Relaxed surfaces of Ni8Te5Sb11 (R3)

Miller indices refer to the conventional cell with roughly a = 8.9 Å, c = 21.9 Å. A slab's termination, or an adsorbate's site, needn't be the most stable one. Unless it was free, the lattice is the bulk crystal's, which may come from another functional.

A (01-12) slab (16 Ni, 22 Sb and 10 Te atoms), relaxed in r2SCAN with the first 24 atoms held:
48
Lattice="8.92 0 0 0 8.9233 0 0 0 25.4194" pbc="T T F"
Sb 6.68 1.065 10.319
Te 1.063 2.235 10.316
Sb 2.26 5.527 10.303
Sb 5.52 6.673 10.306
Ni 0.002 0 11.138
Ni 0.009 4.473 11.136
Ni 4.448 4.462 11.148
Ni 4.457 8.921 11.125
Sb 3.42 2.237 11.942
Sb 6.685 3.415 11.953
Sb 7.849 6.69 11.971
Te 2.232 7.856 11.968
Sb 4.486 5.621 13.449
Te 5.63 0 13.468
Sb 8.914 1.168 13.477
Te 1.181 4.462 13.46
Ni 2.233 2.227 14.28
Ni 6.699 2.244 14.295
Ni 2.244 6.685 14.295
Ni 6.702 6.682 14.298
Sb 3.259 0 15.145
Te 4.459 3.293 15.116
Sb 7.767 4.462 15.111
Sb 0.016 7.758 15.135
Te 5.89 0.181 7.13
Te 1.444 4.597 7.141
Sb 0.156 1.514 7.158
Sb 4.627 5.962 7.269
Ni 6.856 2.305 8.141
Ni 2.382 6.786 8.135
Ni 6.805 6.87 8.136
Ni 2.319 2.397 8.162
Te 0.141 7.915 8.593
Sb 3.461 0.132 8.659
Sb 4.603 3.443 8.701
Sb 7.891 4.568 8.669
Sb 6.867 1.271 16.757
Sb 1.274 2.381 16.773
Sb 2.377 5.701 16.769
Te 5.714 6.848 16.783
Ni 0.178 0.156 17.243
Ni 4.625 0.183 17.238
Ni 0.123 4.627 17.266
Ni 4.693 4.565 17.264
Sb 8.316 6.886 18.133
Sb 3.785 2.39 18.231
Sb 2.41 8.275 18.163
Te 6.92 3.666 18.327

A (01-12) slab (16 Ni, 22 Sb and 10 Te atoms), relaxed in r2SCAN with the first 24 atoms held:
48
Lattice="8.92 0 0 0 8.9233 0 0 0 25.4194" pbc="T T F"
Te 5.89 0.181 5.88
Sb 0.156 1.514 5.908
Te 1.444 4.597 5.891
Sb 4.627 5.962 6.019
Ni 6.856 2.305 6.891
Ni 2.319 2.397 6.912
Ni 2.382 6.786 6.885
Ni 6.805 6.87 6.886
Te 0.141 7.915 7.343
Sb 3.461 0.132 7.409
Sb 7.891 4.568 7.419
Sb 4.603 3.443 7.451
Sb 6.68 1.065 9.069
Te 1.063 2.235 9.066
Sb 2.26 5.527 9.053
Sb 5.52 6.673 9.056
Ni 0.002 0 9.888
Ni 0.009 4.473 9.886
Ni 4.448 4.462 9.898
Ni 4.457 8.921 9.875
Sb 3.42 2.237 10.692
Sb 6.685 3.415 10.703
Sb 7.849 6.69 10.721
Te 2.232 7.856 10.718
Te 5.635 0.011 12.208
Te 1.204 4.46 12.184
Sb 4.49 5.622 12.197
Sb 0.003 1.18 12.256
Ni 2.242 2.246 13.038
Ni 6.705 2.241 13.035
Ni 2.255 6.666 13.043
Ni 6.685 6.692 13.022
Te 4.48 3.279 13.818
Sb 7.753 4.449 13.767
Sb 0.014 7.685 13.81
Sb 3.185 8.919 13.87
Sb 6.872 1.261 15.482
Sb 1.273 2.391 15.511
Sb 2.385 5.681 15.504
Te 5.708 6.848 15.497
Ni 0.187 0.145 15.913
Ni 4.62 0.182 15.941
Ni 0.111 4.625 15.953
Ni 4.698 4.556 15.975
Sb 8.321 6.887 16.817
Sb 3.797 2.388 16.949
Sb 2.408 8.274 16.866
Te 6.925 3.668 17.027

A (01-12) slab with H added as an adsorbate (1 H, 16 Ni, 22 Sb and 10 Te atoms), relaxed in r2SCAN with the first 24 atoms held:
49
Lattice="8.92 0 0 0 8.9233 0 0 0 25.4194" pbc="T T F"
Te 6.92 3.666 5.842
Sb 3.785 2.39 5.938
Sb 8.316 6.886 6.036
Sb 2.41 8.275 6.006
Ni 0.178 0.156 6.926
Ni 4.625 0.183 6.932
Ni 0.123 4.627 6.904
Ni 4.693 4.565 6.906
Sb 6.867 1.271 7.413
Sb 1.274 2.381 7.397
Sb 2.377 5.701 7.401
Te 5.714 6.848 7.386
Sb 3.259 0 9.025
Sb 0.016 7.758 9.035
Te 4.459 3.293 9.053
Sb 7.767 4.462 9.059
Ni 2.233 2.227 9.889
Ni 6.699 2.244 9.875
Ni 2.244 6.685 9.874
Ni 6.702 6.682 9.871
Te 5.63 0 10.702
Sb 8.914 1.168 10.693
Te 1.181 4.462 10.71
Sb 4.486 5.621 10.721
Sb 3.41 2.229 12.211
Sb 6.677 3.418 12.194
Sb 7.839 6.662 12.241
Te 2.224 7.838 12.209
Ni 4.438 4.438 13.003
Ni 0.024 8.899 13.033
Ni 4.434 8.902 13.033
Ni 8.91 4.452 13.052
Sb 6.679 1.021 13.734
Te 1.078 2.228 13.812
Sb 2.231 5.465 13.809
Sb 5.464 6.641 13.827
Sb 4.58 3.388 15.408
Sb 3.435 0.056 15.484
Sb 7.852 4.511 15.484
Te 0.113 7.88 15.59
Ni 6.824 2.236 15.951
Ni 2.289 2.273 16.044
Ni 2.338 6.716 16.01
Ni 6.765 6.817 15.996
Sb 4.59 5.894 16.862
Te 5.867 0.134 16.984
Te 1.4 4.536 16.992
Sb 0.078 1.435 17.081
H 2.873 1.914 17.338

A (01-12) slab with H added as an adsorbate (1 H, 16 Ni, 22 Sb and 10 Te atoms), relaxed in r2SCAN with the first 24 atoms held:
49
Lattice="8.92 0 0 0 8.9233 0 0 0 25.4194" pbc="T T F"
Te 5.89 0.181 5.88
Sb 0.156 1.514 5.908
Te 1.444 4.597 5.891
Sb 4.627 5.962 6.019
Ni 6.856 2.305 6.891
Ni 2.319 2.397 6.912
Ni 2.382 6.786 6.885
Ni 6.805 6.87 6.886
Te 0.141 7.915 7.343
Sb 3.461 0.132 7.409
Sb 7.891 4.568 7.419
Sb 4.603 3.443 7.451
Sb 6.68 1.065 9.069
Te 1.063 2.235 9.066
Sb 2.26 5.527 9.053
Sb 5.52 6.673 9.056
Ni 0.002 0 9.888
Ni 0.009 4.473 9.886
Ni 4.448 4.462 9.898
Ni 4.457 8.921 9.875
Sb 3.42 2.237 10.692
Sb 6.685 3.415 10.703
Sb 7.849 6.69 10.721
Te 2.232 7.856 10.718
Te 5.635 0.009 12.222
Te 1.191 4.462 12.186
Sb 4.476 5.622 12.199
Sb 8.918 1.182 12.266
Ni 2.235 2.246 13.033
Ni 2.24 6.668 13.038
Ni 6.679 6.689 13.031
Ni 6.708 2.257 13.051
Te 4.467 3.284 13.805
Sb 7.781 4.466 13.797
Sb 0.001 7.701 13.813
Sb 3.181 8.915 13.872
Sb 6.847 1.268 15.499
Sb 1.272 2.364 15.523
Sb 2.374 5.687 15.485
Te 5.68 6.835 15.493
Ni 0.158 0.132 15.928
Ni 4.593 0.171 15.948
Ni 4.665 4.546 15.976
Ni 0.114 4.582 16.037
Sb 8.271 6.876 16.831
Sb 2.379 8.262 16.88
Sb 3.777 2.373 16.972
Te 6.855 3.655 17.077
H 0.812 4.36 17.314

A (01-12) slab with H added as an adsorbate (1 H, 16 Ni, 22 Sb and 10 Te atoms), relaxed in r2SCAN with the first 24 atoms held:
49
Lattice="8.92 0 0 0 8.9233 0 0 0 25.4194" pbc="T T F"
Te 5.89 0.181 5.88
Sb 0.156 1.514 5.908
Te 1.444 4.597 5.891
Sb 4.627 5.962 6.019
Ni 6.856 2.305 6.891
Ni 2.319 2.397 6.912
Ni 2.382 6.786 6.885
Ni 6.805 6.87 6.886
Te 0.141 7.915 7.343
Sb 3.461 0.132 7.409
Sb 7.891 4.568 7.419
Sb 4.603 3.443 7.451
Sb 6.68 1.065 9.069
Te 1.063 2.235 9.066
Sb 2.26 5.527 9.053
Sb 5.52 6.673 9.056
Ni 0.002 0 9.888
Ni 0.009 4.473 9.886
Ni 4.448 4.462 9.898
Ni 4.457 8.921 9.875
Sb 3.42 2.237 10.692
Sb 6.685 3.415 10.703
Sb 7.849 6.69 10.721
Te 2.232 7.856 10.718
Te 1.192 4.436 12.207
Sb 4.493 5.591 12.193
Te 5.618 8.91 12.223
Sb 8.916 1.149 12.28
Ni 2.258 6.672 12.947
Ni 6.684 6.655 13.02
Ni 2.245 2.218 13.056
Ni 6.694 2.217 13.05
Sb 7.769 4.412 13.825
Sb 0.02 7.642 13.8
Te 4.47 3.281 13.86
Sb 3.176 8.882 13.883
H 2.488 6.074 14.389
Sb 6.85 1.154 15.481
Te 5.665 6.711 15.498
Sb 1.274 2.282 15.557
Ni 0.182 0.022 15.939
Ni 4.597 0.038 15.956
Ni 4.721 4.403 16.106
Ni 0.084 4.486 16.065
Sb 2.407 5.406 16.244
Sb 8.277 6.773 16.803
Sb 3.795 2.224 17.042
Sb 2.39 8.2 16.976
Te 6.919 3.495 17.113

A (01-12) slab with CO added as an adsorbate (1 C, 16 Ni, 1 O, 22 Sb and 10 Te atoms), relaxed in r2SCAN with the first 24 atoms held:
50
Lattice="8.92 0 0 0 8.9233 0 0 0 25.4194" pbc="T T F"
Te 5.89 0.181 5.88
Sb 0.156 1.514 5.908
Te 1.444 4.597 5.891
Sb 4.627 5.962 6.019
Ni 6.856 2.305 6.891
Ni 2.319 2.397 6.912
Ni 2.382 6.786 6.885
Ni 6.805 6.87 6.886
Te 0.141 7.915 7.343
Sb 3.461 0.132 7.409
Sb 7.891 4.568 7.419
Sb 4.603 3.443 7.451
Sb 6.68 1.065 9.069
Te 1.063 2.235 9.066
Sb 2.26 5.527 9.053
Sb 5.52 6.673 9.056
Ni 0.002 0 9.888
Ni 0.009 4.473 9.886
Ni 4.448 4.462 9.898
Ni 4.457 8.921 9.875
Sb 3.42 2.237 10.692
Sb 6.685 3.415 10.703
Sb 7.849 6.69 10.721
Te 2.232 7.856 10.718
Sb 0.002 1.157 12.24
Te 1.198 4.459 12.176
Sb 4.486 5.629 12.209
Te 5.639 8.922 12.2
Ni 2.242 2.22 13.012
Ni 6.699 2.234 13.014
Ni 2.235 6.668 13.063
Ni 6.7 6.705 13.054
Sb 7.749 4.45 13.741
Te 4.466 3.271 13.804
Sb 0.014 7.767 13.926
Sb 3.215 8.895 13.858
Sb 6.787 1.235 15.443
Sb 1.259 2.324 15.433
Sb 2.333 5.621 15.479
Te 5.706 6.801 15.538
Ni 0.079 4.534 15.92
Ni 4.574 0.118 15.966
Ni 4.651 4.51 15.976
Ni 0.088 0.11 16.197
Sb 3.735 2.333 16.934
Sb 2.44 8.112 16.948
Te 6.862 3.618 17.016
Sb 8.25 6.674 16.992
C 8.749 0.668 17.858
O 8.626 1.021 18.94

A (01-12) slab with CO added as an adsorbate (1 C, 16 Ni, 1 O, 22 Sb and 10 Te atoms), relaxed in r2SCAN with the first 24 atoms held:
50
Lattice="8.92 0 0 0 8.9233 0 0 0 25.4194" pbc="T T F"
Te 6.92 3.666 5.842
Sb 3.785 2.39 5.938
Sb 8.316 6.886 6.036
Sb 2.41 8.275 6.006
Ni 0.178 0.156 6.926
Ni 4.625 0.183 6.932
Ni 0.123 4.627 6.904
Ni 4.693 4.565 6.906
Sb 6.867 1.271 7.413
Sb 1.274 2.381 7.397
Sb 2.377 5.701 7.401
Te 5.714 6.848 7.386
Sb 3.259 0 9.025
Sb 0.016 7.758 9.035
Te 4.459 3.293 9.053
Sb 7.767 4.462 9.059
Ni 2.233 2.227 9.889
Ni 6.699 2.244 9.875
Ni 2.244 6.685 9.874
Ni 6.702 6.682 9.871
Te 5.63 0 10.702
Sb 8.914 1.168 10.693
Te 1.181 4.462 10.71
Sb 4.486 5.621 10.721
Sb 3.393 2.22 12.213
Sb 6.664 3.398 12.199
Sb 7.818 6.659 12.22
Te 2.208 7.844 12.208
Ni 4.43 4.424 12.992
Ni 8.894 4.442 13.011
Ni 8.907 8.886 13.032
Ni 4.43 8.921 13.071
Te 1.014 2.201 13.77
Sb 2.217 5.455 13.79
Sb 5.447 6.646 13.795
Sb 6.659 1.083 13.859
Sb 4.493 3.391 15.4
Sb 7.865 4.535 15.403
Sb 3.394 0.071 15.511
Te 0.087 7.837 15.536
Ni 2.245 2.323 15.976
Ni 2.317 6.701 15.984
Ni 6.744 6.778 15.966
Ni 6.753 2.278 16.197
Sb 4.543 5.896 16.85
Te 1.364 4.518 16.998
Sb 0.195 1.335 17.051
Te 5.813 8.905 17.058
C 6.503 2.952 17.815
O 6.346 3.358 18.874
